Relaxed structures: P21/m ZrTe3(001) on R-3m Bi2Te3(0001)

6 cells of ZrTe3(001) on 8 of Bi2Te3(0001), with [010] along [10-10]; the film is strained by −1.0% and −4.2% in the plane and +2.2% along its normal. The learned potential PET-MAD placed the film on the substrate, for up to three pairs of terminations. DFT then relaxed up to 6 Å on each side of the interface, with the rest of the substrate held and the rest of the film rigid, and the same atoms of each slab alone.

The interface (48 Bi, 144 Te and 24 Zr atoms), relaxed in r2SCAN+rVV10:
216
Lattice="0 7.6092 0 -17.5727 0 0 0 0 64" pbc="T T F"
Te -17.566 0.005 7.446
Te -13.172 0.005 7.446
Te -8.779 0.005 7.446
Te -4.386 0.005 7.446
Te -15.369 3.81 7.446
Te -10.976 3.81 7.446
Te -6.583 3.81 7.446
Te -2.189 3.81 7.446
Bi -15.369 1.273 9.153
Bi -10.976 1.273 9.153
Bi -6.583 1.273 9.153
Bi -2.19 1.273 9.153
Bi -17.566 5.078 9.153
Bi -13.173 5.078 9.153
Bi -8.78 5.078 9.153
Bi -4.386 5.078 9.153
Te -17.569 2.54 11.217
Te -13.176 2.54 11.217
Te -8.783 2.54 11.217
Te -4.39 2.54 11.217
Te -15.373 6.345 11.217
Te -10.979 6.345 11.217
Te -6.586 6.345 11.217
Te -2.193 6.345 11.217
Bi -13.18 0 13.253
Bi -8.786 0 13.253
Bi -4.393 0 13.253
Bi 0 0 13.253
Bi -15.376 3.805 13.253
Bi -10.983 3.805 13.253
Bi -6.59 3.805 13.253
Bi -2.197 3.805 13.253
Te -15.376 1.268 14.972
Te -10.983 1.268 14.972
Te -6.59 1.268 14.972
Te -2.197 1.268 14.972
Te -13.18 5.073 14.972
Te -8.786 5.073 14.972
Te -4.393 5.073 14.972
Te 0 5.073 14.972
Te -13.18 2.536 17.985
Te -8.786 2.536 17.985
Te -4.393 2.536 17.985
Te 0 2.536 17.985
Te -15.376 6.341 17.985
Te -10.983 6.341 17.985
Te -6.59 6.341 17.985
Te -2.197 6.341 17.985
Bi -13.18 0 19.704
Bi -8.786 0 19.704
Bi -4.393 0 19.704
Bi 0 0 19.704
Bi -15.376 3.805 19.704
Bi -10.983 3.805 19.704
Bi -6.59 3.805 19.704
Bi -2.197 3.805 19.704
Te -15.376 1.268 21.742
Te -10.983 1.268 21.742
Te -6.59 1.268 21.742
Te -2.197 1.268 21.742
Te -13.18 5.073 21.742
Te -8.786 5.073 21.742
Te -4.393 5.073 21.742
Te 0 5.073 21.742
Bi -13.18 2.536 23.78
Bi -8.786 2.536 23.78
Bi -4.393 2.536 23.78
Bi 0 2.536 23.78
Bi -15.376 6.341 23.78
Bi -10.983 6.341 23.78
Bi -6.59 6.341 23.78
Bi -2.197 6.341 23.78
Te -13.18 0 25.499
Te -8.786 0 25.499
Te -4.393 0 25.499
Te 0 0 25.499
Te -15.376 3.805 25.499
Te -10.983 3.805 25.499
Te -6.59 3.805 25.499
Te -2.197 3.805 25.499
Te -15.376 1.268 28.512
Te -10.983 1.268 28.512
Te -6.59 1.268 28.512
Te -2.197 1.268 28.512
Te -13.18 5.073 28.512
Te -8.786 5.073 28.512
Te -4.393 5.073 28.512
Te 0 5.073 28.512
Bi -13.18 2.536 30.231
Bi -8.786 2.536 30.231
Bi -4.393 2.536 30.231
Bi 0 2.536 30.231
Bi -15.376 6.341 30.231
Bi -10.983 6.341 30.231
Bi -6.59 6.341 30.231
Bi -2.197 6.341 30.231
Te -15.373 3.797 32.268
Te -10.985 3.803 32.264
Te -6.583 3.797 32.271
Te -2.207 3.803 32.266
Te -17.565 7.608 32.265
Te -13.186 7.601 32.272
Te -8.787 7.608 32.264
Te -4.397 7.602 32.268
Bi -6.591 1.246 34.311
Bi -2.198 1.248 34.296
Bi -15.376 1.251 34.322
Bi -10.987 1.25 34.303
Bi -13.181 5.05 34.315
Bi -8.785 5.056 34.3
Bi -4.396 5.058 34.324
Bi -0.002 5.053 34.295
Te -13.17 2.515 36.033
Te -8.791 2.525 36.002
Te -4.388 2.514 36.006
Te -0.016 2.526 36.012
Te -15.386 6.318 36.008
Te -10.978 6.328 36.005
Te -6.606 6.323 36.032
Te -2.181 6.33 36.014
Te -17.182 0.612 39.372
Te -14.415 0.621 39.373
Te -11.325 0.633 39.376
Te -8.558 0.613 39.375
Te -5.466 0.626 39.37
Te -2.698 0.635 39.38
Te -17.183 4.442 39.378
Te -14.416 4.428 39.372
Te -11.324 4.42 39.371
Te -8.556 4.439 39.38
Te -5.467 4.424 39.369
Te -2.7 4.416 39.374
Zr -15.802 2.526 41.138
Zr -9.935 2.527 41.145
Zr -9.948 6.332 41.146
Zr -4.082 6.331 41.138
Zr -4.087 2.526 41.151
Zr -15.794 6.331 41.151
Te -12.871 2.528 42.265
Te -7.013 2.527 42.266
Te -1.157 2.528 42.266
Te -12.872 6.332 42.266
Te -7.014 6.333 42.265
Te -1.156 6.332 42.266
Te -15.798 0.628 43.379
Te -9.941 0.625 43.38
Te -4.083 0.622 43.379
Te -15.798 4.426 43.379
Te -9.941 4.429 43.38
Te -4.083 4.432 43.379
Zr -12.871 0.625 44.515
Zr -7.013 0.625 44.515
Zr -1.156 0.625 44.515
Zr -12.871 4.43 44.515
Zr -7.013 4.43 44.515
Zr -1.156 4.43 44.515
Te -17.298 2.53 46.23
Te -11.441 2.53 46.23
Te -5.583 2.53 46.23
Te -17.298 6.334 46.23
Te -11.441 6.334 46.23
Te -5.583 6.334 46.23
Te -14.271 2.525 46.275
Te -8.414 2.525 46.275
Te -2.556 2.525 46.275
Te -14.271 6.33 46.275
Te -8.414 6.33 46.275
Te -2.556 6.33 46.275
Te -15.772 0.604 49.66
Te -12.732 0.636 49.714
Te -9.915 0.604 49.66
Te -6.874 0.636 49.714
Te -4.057 0.604 49.66
Te -1.016 0.636 49.714
Te -15.772 4.409 49.66
Te -12.732 4.44 49.714
Te -9.915 4.409 49.66
Te -6.874 4.44 49.714
Te -4.057 4.409 49.66
Te -1.016 4.44 49.714
Zr -17.165 2.528 51.431
Zr -11.308 2.528 51.431
Zr -5.45 2.528 51.431
Zr -17.165 6.332 51.431
Zr -11.308 6.332 51.431
Zr -5.45 6.332 51.431
Te -14.237 2.524 52.599
Te -8.379 2.524 52.599
Te -2.521 2.524 52.599
Te -14.237 6.328 52.599
Te -8.379 6.328 52.599
Te -2.521 6.328 52.599
Te -17.16 0.626 53.673
Te -11.302 0.626 53.673
Te -5.445 0.626 53.673
Te -17.16 4.431 53.673
Te -11.302 4.431 53.673
Te -5.445 4.431 53.673
Zr -14.233 0.622 54.854
Zr -8.376 0.622 54.854
Zr -2.518 0.622 54.854
Zr -14.233 4.427 54.854
Zr -8.376 4.427 54.854
Zr -2.518 4.427 54.854
Te -15.652 2.52 56.574
Te -12.806 2.529 56.563
Te -9.795 2.52 56.574
Te -6.949 2.529 56.563
Te -3.937 2.52 56.574
Te -1.091 2.529 56.563
Te -15.652 6.325 56.574
Te -12.806 6.334 56.563
Te -9.795 6.325 56.574
Te -6.949 6.334 56.563
Te -3.937 6.325 56.574
Te -1.091 6.334 56.563

The strained slab of P21/m ZrTe3(001) alone (72 Te and 24 Zr atoms), relaxed in r2SCAN+rVV10:
96
Lattice="0 7.6092 0 -17.5727 0 0 0 0 30.24" pbc="T T F"
Te -17.178 0.632 6.508
Te -14.416 0.63 6.518
Te -11.32 0.632 6.507
Te -8.558 0.63 6.517
Te -5.463 0.632 6.508
Te -2.701 0.63 6.518
Te -17.181 4.437 6.513
Te -14.42 4.434 6.513
Te -11.324 4.437 6.513
Te -8.562 4.434 6.512
Te -5.466 4.437 6.513
Te -2.705 4.434 6.513
Zr -15.8 2.533 8.288
Zr -9.942 2.533 8.287
Zr -4.085 2.533 8.288
Zr -15.8 6.338 8.288
Zr -9.942 6.338 8.287
Zr -4.085 6.338 8.288
Te -12.872 2.533 9.416
Te -7.015 2.533 9.416
Te -1.157 2.533 9.416
Te -12.872 6.338 9.416
Te -7.015 6.338 9.416
Te -1.157 6.338 9.416
Te -15.799 0.631 10.524
Te -9.942 0.631 10.523
Te -4.084 0.631 10.524
Te -15.799 4.436 10.524
Te -9.941 4.436 10.523
Te -4.084 4.436 10.524
Zr -12.871 0.631 11.661
Zr -7.014 0.631 11.661
Zr -1.156 0.631 11.661
Zr -12.871 4.436 11.661
Zr -7.014 4.436 11.661
Zr -1.156 4.436 11.661
Te -17.299 2.535 13.377
Te -14.272 2.53 13.422
Te -11.442 2.535 13.377
Te -8.415 2.53 13.422
Te -5.584 2.535 13.377
Te -2.557 2.53 13.422
Te -17.299 6.34 13.377
Te -14.272 6.335 13.422
Te -11.442 6.34 13.377
Te -8.415 6.335 13.422
Te -5.584 6.34 13.377
Te -2.557 6.335 13.422
Te -15.773 0.609 16.807
Te -9.915 0.609 16.807
Te -4.058 0.609 16.807
Te -15.773 4.414 16.807
Te -9.915 4.414 16.807
Te -4.058 4.414 16.807
Te -12.732 0.641 16.861
Te -6.875 0.641 16.861
Te -1.017 0.641 16.861
Te -12.732 4.446 16.861
Te -6.875 4.446 16.861
Te -1.017 4.446 16.861
Zr -17.166 2.533 18.578
Zr -11.309 2.533 18.578
Zr -5.451 2.533 18.578
Zr -17.166 6.338 18.578
Zr -11.309 6.338 18.578
Zr -5.451 6.338 18.578
Te -14.237 2.529 19.745
Te -8.38 2.529 19.745
Te -2.522 2.529 19.745
Te -14.237 6.334 19.745
Te -8.38 6.334 19.745
Te -2.522 6.334 19.745
Te -17.16 0.632 20.82
Te -11.303 0.632 20.82
Te -5.445 0.632 20.82
Te -17.16 4.437 20.82
Te -11.303 4.437 20.82
Te -5.445 4.437 20.82
Zr -14.234 0.628 22.001
Zr -8.377 0.628 22.001
Zr -2.519 0.628 22.001
Zr -14.234 4.432 22.001
Zr -8.377 4.432 22.001
Zr -2.519 4.432 22.001
Te -15.653 2.526 23.721
Te -12.807 2.535 23.71
Te -9.796 2.526 23.721
Te -6.949 2.535 23.71
Te -3.938 2.526 23.721
Te -1.092 2.535 23.71
Te -15.653 6.33 23.721
Te -12.807 6.339 23.71
Te -9.796 6.33 23.721
Te -6.949 6.339 23.71
Te -3.938 6.33 23.721
Te -1.092 6.339 23.71
